Relaxed structures from a DFT study of an adlayer of CO on Mo/N-terminated β-Mo2N(001)

They can include metastable forms and reference structures, such as a clean host or a free molecule. Learned potentials proposed many of the starting structures, and made any amorphous part.

A slab (CMo72N36O), relaxed in rev-vdW-DF2 with the first 72 atoms held:
110
Lattice="12.0037 0 0 -3.0009 9.0027 0 0 0 27.5" pbc="T T F"
Mo 1.511 1.5 6
Mo 7.512 1.5 6
Mo -1.49 4.501 6
Mo 4.511 4.501 6
Mo 1.51 7.502 6
Mo 7.512 7.502 6
N 0.01 0 6.094
N 6.012 0 6.094
N 3.011 3.001 6.094
N 9.013 3.001 6.094
N 0.01 6.002 6.094
N 6.012 6.002 6.094
Mo 4.511 1.5 6.189
Mo 10.513 1.5 6.189
Mo 1.511 4.501 6.189
Mo 7.512 4.501 6.189
Mo -1.49 7.502 6.189
Mo 4.511 7.502 6.189
Mo 3.011 0 7.997
Mo 9.013 0 7.997
Mo 0.01 3.001 7.997
Mo 6.012 3.001 7.997
Mo 3.011 6.002 7.997
Mo 9.013 6.002 7.997
N 1.511 1.5 8.091
N 7.512 1.5 8.091
N -1.49 4.501 8.091
N 4.511 4.501 8.091
N 1.51 7.502 8.091
N 7.512 7.502 8.091
Mo 0.01 0 8.185
Mo 6.012 0 8.185
Mo 3.011 3.001 8.185
Mo 9.013 3.001 8.185
Mo 0.01 6.002 8.185
Mo 6.012 6.002 8.185
Mo 4.511 1.5 9.993
Mo 10.513 1.5 9.993
Mo 1.511 4.501 9.993
Mo 7.512 4.501 9.993
Mo -1.49 7.502 9.993
Mo 4.511 7.502 9.993
N 3.011 0 10.088
N 9.013 0 10.088
N 0.01 3.001 10.088
N 6.012 3.001 10.088
N 3.011 6.002 10.088
N 9.013 6.002 10.088
Mo 1.511 1.5 10.182
Mo 7.512 1.5 10.182
Mo -1.49 4.501 10.182
Mo 4.511 4.501 10.182
Mo 1.51 7.502 10.182
Mo 7.512 7.502 10.182
Mo 0.01 0 11.99
Mo 6.012 0 11.99
Mo 3.011 3.001 11.99
Mo 9.013 3.001 11.99
Mo 0.01 6.002 11.99
Mo 6.012 6.002 11.99
N 4.511 1.5 12.084
N 10.513 1.5 12.084
N 1.511 4.501 12.084
N 7.512 4.501 12.084
N -1.49 7.502 12.084
N 4.511 7.502 12.084
Mo 3.011 0 12.178
Mo 9.013 0 12.178
Mo 0.01 3.001 12.178
Mo 6.012 3.001 12.178
Mo 3.011 6.002 12.178
Mo 9.013 6.002 12.178
N 0.001 0.016 14.059
N 3.031 2.984 14.054
N 9.002 3.026 14.054
N 0.029 5.996 14.06
N 6.015 6.009 14.06
N 3.014 9.001 14.059
Mo 1.52 1.483 14.154
Mo 7.5 1.51 14.157
Mo 10.505 1.528 14.246
Mo -1.489 4.514 14.165
Mo 1.521 4.476 14.248
Mo 4.527 4.491 14.161
Mo -1.491 7.504 14.189
Mo 1.505 7.505 14.159
Mo 7.512 7.509 14.164
Mo 4.551 1.526 14.259
Mo 7.472 4.473 14.261
Mo 4.513 7.504 14.27
Mo 9.022 0.007 15.991
Mo 0.003 3.014 15.99
Mo 3.007 3.012 16.049
Mo 6.011 2.994 15.991
Mo 9.014 2.971 16.049
Mo 3.008 5.979 15.988
Mo 6.024 0.001 16.057
Mo 5.983 5.994 16.057
Mo -0.062 6.095 16.066
Mo 9.065 6.068 16.078
Mo -2.892 8.944 16.064
Mo -0.096 8.891 16.101
N 1.51 1.548 16.302
N 7.506 1.505 16.341
N 4.519 4.484 16.345
N 10.507 4.467 16.309
N 1.565 7.487 16.299
N 7.465 7.516 16.305
C -1.559 7.438 17.071
O -2.098 6.905 18.104

A slab (CMo72N36O), relaxed in rev-vdW-DF2 with the first 72 atoms held:
110
Lattice="12.0037 0 0 -3.0009 9.0027 0 0 0 27.5" pbc="T T F"
Mo 1.511 1.5 6
Mo 7.512 1.5 6
Mo -1.49 4.501 6
Mo 4.511 4.501 6
Mo 1.51 7.502 6
Mo 7.512 7.502 6
N 0.01 0 6.094
N 6.012 0 6.094
N 3.011 3.001 6.094
N 9.013 3.001 6.094
N 0.01 6.002 6.094
N 6.012 6.002 6.094
Mo 4.511 1.5 6.189
Mo 10.513 1.5 6.189
Mo 1.511 4.501 6.189
Mo 7.512 4.501 6.189
Mo -1.49 7.502 6.189
Mo 4.511 7.502 6.189
Mo 3.011 0 7.997
Mo 9.013 0 7.997
Mo 0.01 3.001 7.997
Mo 6.012 3.001 7.997
Mo 3.011 6.002 7.997
Mo 9.013 6.002 7.997
N 1.511 1.5 8.091
N 7.512 1.5 8.091
N -1.49 4.501 8.091
N 4.511 4.501 8.091
N 1.51 7.502 8.091
N 7.512 7.502 8.091
Mo 0.01 0 8.185
Mo 6.012 0 8.185
Mo 3.011 3.001 8.185
Mo 9.013 3.001 8.185
Mo 0.01 6.002 8.185
Mo 6.012 6.002 8.185
Mo 4.511 1.5 9.993
Mo 10.513 1.5 9.993
Mo 1.511 4.501 9.993
Mo 7.512 4.501 9.993
Mo -1.49 7.502 9.993
Mo 4.511 7.502 9.993
N 3.011 0 10.088
N 9.013 0 10.088
N 0.01 3.001 10.088
N 6.012 3.001 10.088
N 3.011 6.002 10.088
N 9.013 6.002 10.088
Mo 1.511 1.5 10.182
Mo 7.512 1.5 10.182
Mo -1.49 4.501 10.182
Mo 4.511 4.501 10.182
Mo 1.51 7.502 10.182
Mo 7.512 7.502 10.182
Mo 0.01 0 11.99
Mo 6.012 0 11.99
Mo 3.011 3.001 11.99
Mo 9.013 3.001 11.99
Mo 0.01 6.002 11.99
Mo 6.012 6.002 11.99
N 4.511 1.5 12.084
N 10.513 1.5 12.084
N 1.511 4.501 12.084
N 7.512 4.501 12.084
N -1.49 7.502 12.084
N 4.511 7.502 12.084
Mo 3.011 0 12.178
Mo 9.013 0 12.178
Mo 0.01 3.001 12.178
Mo 6.012 3.001 12.178
Mo 3.011 6.002 12.178
Mo 9.013 6.002 12.178
N -2.978 8.993 14.027
N 6.009 0.007 14.058
N 3.011 2.999 14.06
N 8.996 3.016 14.081
N 0.015 5.989 14.058
N 5.996 6.024 14.056
Mo 1.496 1.494 14.159
Mo 7.514 1.519 14.166
Mo 10.524 1.49 14.192
Mo 4.495 4.515 14.159
Mo 7.511 4.519 14.247
Mo 10.493 4.5 14.171
Mo 1.517 7.496 14.161
Mo 7.517 7.526 14.164
Mo 4.513 1.504 14.266
Mo 1.541 4.527 14.255
Mo -1.5 7.486 14.267
Mo 4.473 7.481 14.254
Mo 9.039 0.044 16.038
Mo -0.024 2.964 16.037
Mo 6.013 3.009 15.985
Mo 3.006 6.006 15.986
Mo 6.002 5.981 16.049
Mo 9.012 5.999 15.994
Mo 0.01 9 15.985
Mo 11.92 0.077 16.11
Mo 9.138 2.885 16.103
Mo 3.032 3.018 16.057
Mo 0.016 6.025 16.051
Mo 2.981 8.991 16.055
N 1.55 1.495 16.291
N 7.457 1.507 16.299
N -1.484 4.546 16.31
N 4.502 4.514 16.345
N 1.512 7.493 16.345
N 7.5 7.469 16.303
C 10.528 1.481 17.025
O 11.061 0.961 18.068

A slab (CMo72N36O), relaxed in rev-vdW-DF2 with the first 72 atoms held:
110
Lattice="12.0037 0 0 -3.0009 9.0027 0 0 0 27.5" pbc="T T F"
Mo 1.511 1.5 6
Mo 7.512 1.5 6
Mo -1.49 4.501 6
Mo 4.511 4.501 6
Mo 1.51 7.502 6
Mo 7.512 7.502 6
N 0.01 0 6.094
N 6.012 0 6.094
N 3.011 3.001 6.094
N 9.013 3.001 6.094
N 0.01 6.002 6.094
N 6.012 6.002 6.094
Mo 4.511 1.5 6.189
Mo 10.513 1.5 6.189
Mo 1.511 4.501 6.189
Mo 7.512 4.501 6.189
Mo -1.49 7.502 6.189
Mo 4.511 7.502 6.189
Mo 3.011 0 7.997
Mo 9.013 0 7.997
Mo 0.01 3.001 7.997
Mo 6.012 3.001 7.997
Mo 3.011 6.002 7.997
Mo 9.013 6.002 7.997
N 1.511 1.5 8.091
N 7.512 1.5 8.091
N -1.49 4.501 8.091
N 4.511 4.501 8.091
N 1.51 7.502 8.091
N 7.512 7.502 8.091
Mo 0.01 0 8.185
Mo 6.012 0 8.185
Mo 3.011 3.001 8.185
Mo 9.013 3.001 8.185
Mo 0.01 6.002 8.185
Mo 6.012 6.002 8.185
Mo 4.511 1.5 9.993
Mo 10.513 1.5 9.993
Mo 1.511 4.501 9.993
Mo 7.512 4.501 9.993
Mo -1.49 7.502 9.993
Mo 4.511 7.502 9.993
N 3.011 0 10.088
N 9.013 0 10.088
N 0.01 3.001 10.088
N 6.012 3.001 10.088
N 3.011 6.002 10.088
N 9.013 6.002 10.088
Mo 1.511 1.5 10.182
Mo 7.512 1.5 10.182
Mo -1.49 4.501 10.182
Mo 4.511 4.501 10.182
Mo 1.51 7.502 10.182
Mo 7.512 7.502 10.182
Mo 0.01 0 11.99
Mo 6.012 0 11.99
Mo 3.011 3.001 11.99
Mo 9.013 3.001 11.99
Mo 0.01 6.002 11.99
Mo 6.012 6.002 11.99
N 4.511 1.5 12.084
N 10.513 1.5 12.084
N 1.511 4.501 12.084
N 7.512 4.501 12.084
N -1.49 7.502 12.084
N 4.511 7.502 12.084
Mo 3.011 0 12.178
Mo 9.013 0 12.178
Mo 0.01 3.001 12.178
Mo 6.012 3.001 12.178
Mo 3.011 6.002 12.178
Mo 9.013 6.002 12.178
N 6 0.01 14.027
N 3.007 3.013 14.058
N 9.03 2.979 14.056
N 0.011 6.004 14.06
N 6.029 5.986 14.081
N -2.987 8.995 14.057
Mo 1.506 1.505 14.161
Mo 7.51 1.476 14.163
Mo -1.473 4.487 14.16
Mo 4.533 4.503 14.172
Mo 7.513 4.483 14.247
Mo 1.525 7.508 14.159
Mo 4.501 7.514 14.192
Mo 7.512 7.483 14.165
Mo 4.52 1.516 14.267
Mo 10.551 1.522 14.254
Mo 1.48 4.476 14.255
Mo -1.491 7.5 14.265
Mo 3.011 0.003 15.986
Mo 0.014 2.997 15.986
Mo 6.012 3.003 15.993
Mo 9.022 3.023 16.049
Mo 3.045 6.038 16.036
Mo 9.012 5.994 15.985
Mo 5.986 8.958 16.038
Mo 0.039 0.013 16.055
Mo 3.005 2.978 16.051
Mo -0.012 5.985 16.057
Mo 5.886 6.117 16.103
Mo 3.104 8.926 16.11
N 1.509 1.509 16.345
N 7.525 1.534 16.302
N -1.481 4.488 16.345
N 4.505 4.456 16.311
N 1.471 7.506 16.29
N 7.568 7.495 16.298
C 4.496 7.521 17.022
O 3.963 8.039 18.066

A slab (CMo72N36O), relaxed in rev-vdW-DF2 with the first 72 atoms held:
110
Lattice="12.0037 0 0 -3.0009 9.0027 0 0 0 27.5" pbc="T T F"
Mo 1.511 1.5 6
Mo 7.512 1.5 6
Mo -1.49 4.501 6
Mo 4.511 4.501 6
Mo 1.51 7.502 6
Mo 7.512 7.502 6
N 0.01 0 6.094
N 6.012 0 6.094
N 3.011 3.001 6.094
N 9.013 3.001 6.094
N 0.01 6.002 6.094
N 6.012 6.002 6.094
Mo 4.511 1.5 6.189
Mo 10.513 1.5 6.189
Mo 1.511 4.501 6.189
Mo 7.512 4.501 6.189
Mo -1.49 7.502 6.189
Mo 4.511 7.502 6.189
Mo 3.011 0 7.997
Mo 9.013 0 7.997
Mo 0.01 3.001 7.997
Mo 6.012 3.001 7.997
Mo 3.011 6.002 7.997
Mo 9.013 6.002 7.997
N 1.511 1.5 8.091
N 7.512 1.5 8.091
N -1.49 4.501 8.091
N 4.511 4.501 8.091
N 1.51 7.502 8.091
N 7.512 7.502 8.091
Mo 0.01 0 8.185
Mo 6.012 0 8.185
Mo 3.011 3.001 8.185
Mo 9.013 3.001 8.185
Mo 0.01 6.002 8.185
Mo 6.012 6.002 8.185
Mo 4.511 1.5 9.993
Mo 10.513 1.5 9.993
Mo 1.511 4.501 9.993
Mo 7.512 4.501 9.993
Mo -1.49 7.502 9.993
Mo 4.511 7.502 9.993
N 3.011 0 10.088
N 9.013 0 10.088
N 0.01 3.001 10.088
N 6.012 3.001 10.088
N 3.011 6.002 10.088
N 9.013 6.002 10.088
Mo 1.511 1.5 10.182
Mo 7.512 1.5 10.182
Mo -1.49 4.501 10.182
Mo 4.511 4.501 10.182
Mo 1.51 7.502 10.182
Mo 7.512 7.502 10.182
Mo 0.01 0 11.99
Mo 6.012 0 11.99
Mo 3.011 3.001 11.99
Mo 9.013 3.001 11.99
Mo 0.01 6.002 11.99
Mo 6.012 6.002 11.99
N 4.511 1.5 12.084
N 10.513 1.5 12.084
N 1.511 4.501 12.084
N 7.512 4.501 12.084
N -1.49 7.502 12.084
N 4.511 7.502 12.084
Mo 3.011 0 12.178
Mo 9.013 0 12.178
Mo 0.01 3.001 12.178
Mo 6.012 3.001 12.178
Mo 3.011 6.002 12.178
Mo 9.013 6.002 12.178
N 0.01 0.001 14.064
N 3.012 3.006 14.057
N 9.012 3 14.064
Mo 4.532 4.48 14.132
N 0.012 6.002 14.058
N 6.01 6.001 14.058
Mo 1.49 7.524 14.132
N 3.01 8.997 14.057
Mo 1.504 1.51 14.16
Mo 7.519 1.491 14.159
Mo -1.489 4.501 14.164
Mo 1.464 4.46 14.246
Mo 4.558 7.544 14.246
Mo 7.511 7.502 14.164
Mo 4.511 1.5 14.26
Mo 10.513 1.5 14.271
Mo 7.507 4.496 14.264
Mo -1.485 7.507 14.264
Mo 3 0.015 15.985
Mo 0.002 3.004 15.983
Mo 6.023 2.986 15.985
Mo 9.013 6.002 15.982
Mo 6.02 9 15.983
Mo 6.025 0.006 16.051
Mo 2.998 2.994 16.051
Mo 9.001 3.011 16.062
Mo 0.001 5.993 16.052
Mo 3.011 6.002 16.068
Mo 6.02 6.01 16.052
Mo -2.98 8.992 16.061
N 1.488 1.514 16.334
N 7.534 1.486 16.334
N 4.559 4.45 16.257
N -1.5 4.501 16.335
N 7.521 7.502 16.334
N 1.462 7.553 16.257
C 3.016 6.006 18.081
O 3.02 6.008 19.242

A slab (C4Mo72N36O4), relaxed in rev-vdW-DF2 with the first 72 atoms held:
116
Lattice="12.0037 0 0 -3.0009 9.0027 0 0 0 27.5" pbc="T T F"
Mo 1.511 1.5 6
Mo 7.512 1.5 6
Mo -1.49 4.501 6
Mo 4.511 4.501 6
Mo 1.51 7.502 6
Mo 7.512 7.502 6
N 0.01 0 6.094
N 6.012 0 6.094
N 3.011 3.001 6.094
N 9.013 3.001 6.094
N 0.01 6.002 6.094
N 6.012 6.002 6.094
Mo 4.511 1.5 6.189
Mo 10.513 1.5 6.189
Mo 1.511 4.501 6.189
Mo 7.512 4.501 6.189
Mo -1.49 7.502 6.189
Mo 4.511 7.502 6.189
Mo 3.011 0 7.997
Mo 9.013 0 7.997
Mo 0.01 3.001 7.997
Mo 6.012 3.001 7.997
Mo 3.011 6.002 7.997
Mo 9.013 6.002 7.997
N 1.511 1.5 8.091
N 7.512 1.5 8.091
N -1.49 4.501 8.091
N 4.511 4.501 8.091
N 1.51 7.502 8.091
N 7.512 7.502 8.091
Mo 0.01 0 8.185
Mo 6.012 0 8.185
Mo 3.011 3.001 8.185
Mo 9.013 3.001 8.185
Mo 0.01 6.002 8.185
Mo 6.012 6.002 8.185
Mo 4.511 1.5 9.993
Mo 10.513 1.5 9.993
Mo 1.511 4.501 9.993
Mo 7.512 4.501 9.993
Mo -1.49 7.502 9.993
Mo 4.511 7.502 9.993
N 3.011 0 10.088
N 9.013 0 10.088
N 0.01 3.001 10.088
N 6.012 3.001 10.088
N 3.011 6.002 10.088
N 9.013 6.002 10.088
Mo 1.511 1.5 10.182
Mo 7.512 1.5 10.182
Mo -1.49 4.501 10.182
Mo 4.511 4.501 10.182
Mo 1.51 7.502 10.182
Mo 7.512 7.502 10.182
Mo 0.01 0 11.99
Mo 6.012 0 11.99
Mo 3.011 3.001 11.99
Mo 9.013 3.001 11.99
Mo 0.01 6.002 11.99
Mo 6.012 6.002 11.99
N 4.511 1.5 12.084
N 10.513 1.5 12.084
N 1.511 4.501 12.084
N 7.512 4.501 12.084
N -1.49 7.502 12.084
N 4.511 7.502 12.084
Mo 3.011 0 12.178
Mo 9.013 0 12.178
Mo 0.01 3.001 12.178
Mo 6.012 3.001 12.178
Mo 3.011 6.002 12.178
Mo 9.013 6.002 12.178
N -0.015 6.008 14.027
N 5.987 6.008 14.027
N -2.967 8.998 14.023
N 3.035 8.998 14.024
N 3.01 3.003 14.104
N 9.012 3.003 14.104
Mo 1.511 7.504 14.061
Mo 7.512 7.504 14.061
Mo 4.443 1.429 14.169
Mo 10.445 1.429 14.168
Mo 1.502 1.489 14.205
Mo 7.505 1.49 14.206
Mo -1.492 4.515 14.217
Mo 4.51 4.515 14.218
Mo 1.577 4.563 14.179
Mo 7.579 4.564 14.179
Mo -1.489 7.501 14.273
Mo 4.513 7.501 14.273
Mo 3.085 0.061 16.016
Mo 9.087 0.061 16.017
Mo 2.936 5.953 16.011
Mo 8.938 5.953 16.011
Mo 5.87 0.104 16.067
Mo 11.871 0.104 16.067
Mo 0.142 5.903 16.066
Mo 6.144 5.903 16.066
N 1.507 7.505 16.121
N 7.509 7.505 16.122
Mo -0.008 2.994 16.176
Mo 3.042 3.004 16.159
Mo 5.993 2.994 16.176
Mo 9.044 3.003 16.159
N 1.514 1.405 16.33
N 7.516 1.404 16.331
N -1.493 4.606 16.352
N 4.509 4.606 16.352
C 4.518 1.719 17.039
C 10.52 1.718 17.039
C 1.507 4.238 17.018
C 7.508 4.238 17.019
O 1.503 5.34 17.738
O 7.505 5.34 17.738
O 4.517 0.644 17.789
O 10.519 0.644 17.79

A slab (C4Mo72N36O4), relaxed in rev-vdW-DF2 with the first 72 atoms held:
116
Lattice="12.0037 0 0 -3.0009 9.0027 0 0 0 27.5" pbc="T T F"
Mo 1.511 1.5 6
Mo 7.512 1.5 6
Mo -1.49 4.501 6
Mo 4.511 4.501 6
Mo 1.51 7.502 6
Mo 7.512 7.502 6
N 0.01 0 6.094
N 6.012 0 6.094
N 3.011 3.001 6.094
N 9.013 3.001 6.094
N 0.01 6.002 6.094
N 6.012 6.002 6.094
Mo 4.511 1.5 6.189
Mo 10.513 1.5 6.189
Mo 1.511 4.501 6.189
Mo 7.512 4.501 6.189
Mo -1.49 7.502 6.189
Mo 4.511 7.502 6.189
Mo 3.011 0 7.997
Mo 9.013 0 7.997
Mo 0.01 3.001 7.997
Mo 6.012 3.001 7.997
Mo 3.011 6.002 7.997
Mo 9.013 6.002 7.997
N 1.511 1.5 8.091
N 7.512 1.5 8.091
N -1.49 4.501 8.091
N 4.511 4.501 8.091
N 1.51 7.502 8.091
N 7.512 7.502 8.091
Mo 0.01 0 8.185
Mo 6.012 0 8.185
Mo 3.011 3.001 8.185
Mo 9.013 3.001 8.185
Mo 0.01 6.002 8.185
Mo 6.012 6.002 8.185
Mo 4.511 1.5 9.993
Mo 10.513 1.5 9.993
Mo 1.511 4.501 9.993
Mo 7.512 4.501 9.993
Mo -1.49 7.502 9.993
Mo 4.511 7.502 9.993
N 3.011 0 10.088
N 9.013 0 10.088
N 0.01 3.001 10.088
N 6.012 3.001 10.088
N 3.011 6.002 10.088
N 9.013 6.002 10.088
Mo 1.511 1.5 10.182
Mo 7.512 1.5 10.182
Mo -1.49 4.501 10.182
Mo 4.511 4.501 10.182
Mo 1.51 7.502 10.182
Mo 7.512 7.502 10.182
Mo 0.01 0 11.99
Mo 6.012 0 11.99
Mo 3.011 3.001 11.99
Mo 9.013 3.001 11.99
Mo 0.01 6.002 11.99
Mo 6.012 6.002 11.99
N 4.511 1.5 12.084
N 10.513 1.5 12.084
N 1.511 4.501 12.084
N 7.512 4.501 12.084
N -1.49 7.502 12.084
N 4.511 7.502 12.084
Mo 3.011 0 12.178
Mo 9.013 0 12.178
Mo 0.01 3.001 12.178
Mo 6.012 3.001 12.178
Mo 3.011 6.002 12.178
Mo 9.013 6.002 12.178
Mo 1.495 1.485 14.018
Mo 7.497 1.484 14.019
N 2.987 9.001 14.022
N 8.989 9.002 14.023
N 2.986 3.003 14.133
N 8.988 3.003 14.133
N -0.026 6.012 14.08
N 5.977 6.012 14.08
Mo 4.437 1.439 14.19
Mo 10.439 1.438 14.19
Mo 1.553 4.532 14.207
Mo 7.555 4.532 14.207
Mo 4.433 4.556 14.234
Mo 10.434 4.555 14.233
Mo -1.493 7.536 14.185
Mo 1.504 7.532 14.181
Mo 4.51 7.537 14.185
Mo 7.506 7.532 14.181
Mo 3.013 0.071 15.999
Mo 9.014 0.071 15.999
Mo 5.839 0.087 16.088
Mo 11.841 0.086 16.089
N 1.496 1.454 16.08
N 7.498 1.454 16.081
Mo 0 2.962 16.071
Mo 6.001 2.962 16.071
Mo 0.172 5.928 16.069
Mo 6.174 5.927 16.069
Mo 2.988 5.997 16.077
Mo 8.991 5.998 16.077
Mo 3.266 3 16.182
Mo 9.268 2.999 16.182
N 1.497 7.52 16.318
N 7.498 7.519 16.318
N -1.43 4.628 16.401
N 4.572 4.628 16.401
C 1.579 4.473 16.73
C 7.581 4.472 16.729
C 4.553 1.526 17.093
C 10.557 1.527 17.093
O 1.686 3.588 17.702
O 7.693 3.591 17.703
O 4.929 0.836 18.092
O 10.931 0.835 18.092

A slab (C4Mo72N36O4), relaxed in rev-vdW-DF2 with the first 72 atoms held:
116
Lattice="12.0037 0 0 -3.0009 9.0027 0 0 0 27.5" pbc="T T F"
Mo 1.511 1.5 6
Mo 7.512 1.5 6
Mo -1.49 4.501 6
Mo 4.511 4.501 6
Mo 1.51 7.502 6
Mo 7.512 7.502 6
N 0.01 0 6.094
N 6.012 0 6.094
N 3.011 3.001 6.094
N 9.013 3.001 6.094
N 0.01 6.002 6.094
N 6.012 6.002 6.094
Mo 4.511 1.5 6.189
Mo 10.513 1.5 6.189
Mo 1.511 4.501 6.189
Mo 7.512 4.501 6.189
Mo -1.49 7.502 6.189
Mo 4.511 7.502 6.189
Mo 3.011 0 7.997
Mo 9.013 0 7.997
Mo 0.01 3.001 7.997
Mo 6.012 3.001 7.997
Mo 3.011 6.002 7.997
Mo 9.013 6.002 7.997
N 1.511 1.5 8.091
N 7.512 1.5 8.091
N -1.49 4.501 8.091
N 4.511 4.501 8.091
N 1.51 7.502 8.091
N 7.512 7.502 8.091
Mo 0.01 0 8.185
Mo 6.012 0 8.185
Mo 3.011 3.001 8.185
Mo 9.013 3.001 8.185
Mo 0.01 6.002 8.185
Mo 6.012 6.002 8.185
Mo 4.511 1.5 9.993
Mo 10.513 1.5 9.993
Mo 1.511 4.501 9.993
Mo 7.512 4.501 9.993
Mo -1.49 7.502 9.993
Mo 4.511 7.502 9.993
N 3.011 0 10.088
N 9.013 0 10.088
N 0.01 3.001 10.088
N 6.012 3.001 10.088
N 3.011 6.002 10.088
N 9.013 6.002 10.088
Mo 1.511 1.5 10.182
Mo 7.512 1.5 10.182
Mo -1.49 4.501 10.182
Mo 4.511 4.501 10.182
Mo 1.51 7.502 10.182
Mo 7.512 7.502 10.182
Mo 0.01 0 11.99
Mo 6.012 0 11.99
Mo 3.011 3.001 11.99
Mo 9.013 3.001 11.99
Mo 0.01 6.002 11.99
Mo 6.012 6.002 11.99
N 4.511 1.5 12.084
N 10.513 1.5 12.084
N 1.511 4.501 12.084
N 7.512 4.501 12.084
N -1.49 7.502 12.084
N 4.511 7.502 12.084
Mo 3.011 0 12.178
Mo 9.013 0 12.178
Mo 0.01 3.001 12.178
Mo 6.012 3.001 12.178
Mo 3.011 6.002 12.178
Mo 9.013 6.002 12.178
N -0.013 5.974 14.043
N 6.006 6.007 14.041
N 3.029 8.968 14.003
Mo 1.525 1.478 14.134
Mo 7.503 1.463 14.066
N 3.018 3 14.08
N 9.009 2.985 14.119
Mo 1.516 7.506 14.09
N -2.973 8.982 14.055
Mo 4.466 1.442 14.161
Mo 10.427 1.427 14.186
Mo 1.564 4.544 14.182
Mo 4.504 4.517 14.211
Mo 7.579 4.573 14.184
Mo -1.472 7.462 14.227
Mo 7.532 7.483 14.178
Mo 10.506 4.471 14.263
Mo 4.538 7.512 14.274
Mo 3.083 0.066 16.009
Mo 5.851 0.068 16.045
Mo 9.01 0.087 16.024
Mo 2.954 5.966 16.01
Mo 11.891 0.144 16.053
N 7.485 1.474 16.137
Mo 3.103 3.032 16.131
Mo 5.999 2.998 16.11
Mo 0.163 5.901 16.08
Mo 6.156 5.924 16.115
Mo 8.958 5.983 16.072
N 1.547 1.413 16.245
Mo 0.064 2.983 16.172
Mo 8.994 3.157 16.173
N 1.501 7.496 16.162
N 4.529 4.624 16.339
N 7.53 7.527 16.306
N -1.452 4.594 16.411
C 10.576 1.608 16.867
C 4.524 1.681 16.983
C 1.571 4.224 17.021
C 7.496 4.435 17.03
O 1.537 5.317 17.747
O 4.542 0.666 17.806
O 9.643 1.699 17.781
O 7.174 5.171 18.03

A slab (C4Mo72N36O4), relaxed in rev-vdW-DF2 with the first 72 atoms held:
116
Lattice="12.0037 0 0 -3.0009 9.0027 0 0 0 27.5" pbc="T T F"
Mo 1.511 1.5 6
Mo 7.512 1.5 6
Mo -1.49 4.501 6
Mo 4.511 4.501 6
Mo 1.51 7.502 6
Mo 7.512 7.502 6
N 0.01 0 6.094
N 6.012 0 6.094
N 3.011 3.001 6.094
N 9.013 3.001 6.094
N 0.01 6.002 6.094
N 6.012 6.002 6.094
Mo 4.511 1.5 6.189
Mo 10.513 1.5 6.189
Mo 1.511 4.501 6.189
Mo 7.512 4.501 6.189
Mo -1.49 7.502 6.189
Mo 4.511 7.502 6.189
Mo 3.011 0 7.997
Mo 9.013 0 7.997
Mo 0.01 3.001 7.997
Mo 6.012 3.001 7.997
Mo 3.011 6.002 7.997
Mo 9.013 6.002 7.997
N 1.511 1.5 8.091
N 7.512 1.5 8.091
N -1.49 4.501 8.091
N 4.511 4.501 8.091
N 1.51 7.502 8.091
N 7.512 7.502 8.091
Mo 0.01 0 8.185
Mo 6.012 0 8.185
Mo 3.011 3.001 8.185
Mo 9.013 3.001 8.185
Mo 0.01 6.002 8.185
Mo 6.012 6.002 8.185
Mo 4.511 1.5 9.993
Mo 10.513 1.5 9.993
Mo 1.511 4.501 9.993
Mo 7.512 4.501 9.993
Mo -1.49 7.502 9.993
Mo 4.511 7.502 9.993
N 3.011 0 10.088
N 9.013 0 10.088
N 0.01 3.001 10.088
N 6.012 3.001 10.088
N 3.011 6.002 10.088
N 9.013 6.002 10.088
Mo 1.511 1.5 10.182
Mo 7.512 1.5 10.182
Mo -1.49 4.501 10.182
Mo 4.511 4.501 10.182
Mo 1.51 7.502 10.182
Mo 7.512 7.502 10.182
Mo 0.01 0 11.99
Mo 6.012 0 11.99
Mo 3.011 3.001 11.99
Mo 9.013 3.001 11.99
Mo 0.01 6.002 11.99
Mo 6.012 6.002 11.99
N 4.511 1.5 12.084
N 10.513 1.5 12.084
N 1.511 4.501 12.084
N 7.512 4.501 12.084
N -1.49 7.502 12.084
N 4.511 7.502 12.084
Mo 3.011 0 12.179
Mo 9.013 0 12.179
Mo 0.01 3.001 12.179
Mo 6.012 3.001 12.179
Mo 3.011 6.002 12.179
Mo 9.013 6.002 12.179
Mo 7.505 1.46 14.017
N 6.002 6.001 14.047
N -2.983 8.976 14.049
N 3.02 8.967 14.008
Mo 1.518 1.474 14.079
N 3.011 3.003 14.102
N 9.005 2.978 14.125
N -0.01 5.976 14.057
Mo 4.464 1.435 14.152
Mo 10.413 1.416 14.184
Mo 1.578 4.546 14.191
Mo 4.487 4.516 14.226
Mo 7.559 4.552 14.198
Mo -1.479 7.457 14.202
Mo 1.526 7.516 14.153
Mo 7.532 7.476 14.187
Mo 10.497 4.474 14.259
Mo 4.538 7.5 14.269
Mo 3.05 0.091 16.004
Mo 8.997 0.086 16.007
Mo 2.964 5.982 16.023
Mo 5.856 0.105 16.069
Mo 11.865 0.138 16.051
N 7.493 1.497 16.083
Mo 0.054 2.973 16.147
Mo 6.018 3.002 16.058
Mo 0.174 5.948 16.083
Mo 6.143 5.931 16.124
Mo 8.977 5.987 16.068
N 1.526 1.415 16.168
Mo 3.15 2.991 16.162
Mo 9.038 3.195 16.175
N 1.515 7.54 16.265
N 7.521 7.518 16.328
N -1.414 4.624 16.411
N 4.534 4.6 16.354
C 10.573 1.615 16.88
C 4.541 1.56 17.024
C 1.592 4.143 17.041
C 7.52 4.462 17.02
O 1.545 5.272 17.707
O 9.628 1.703 17.776
O 5.074 0.965 18.026
O 7.036 5.068 18.039
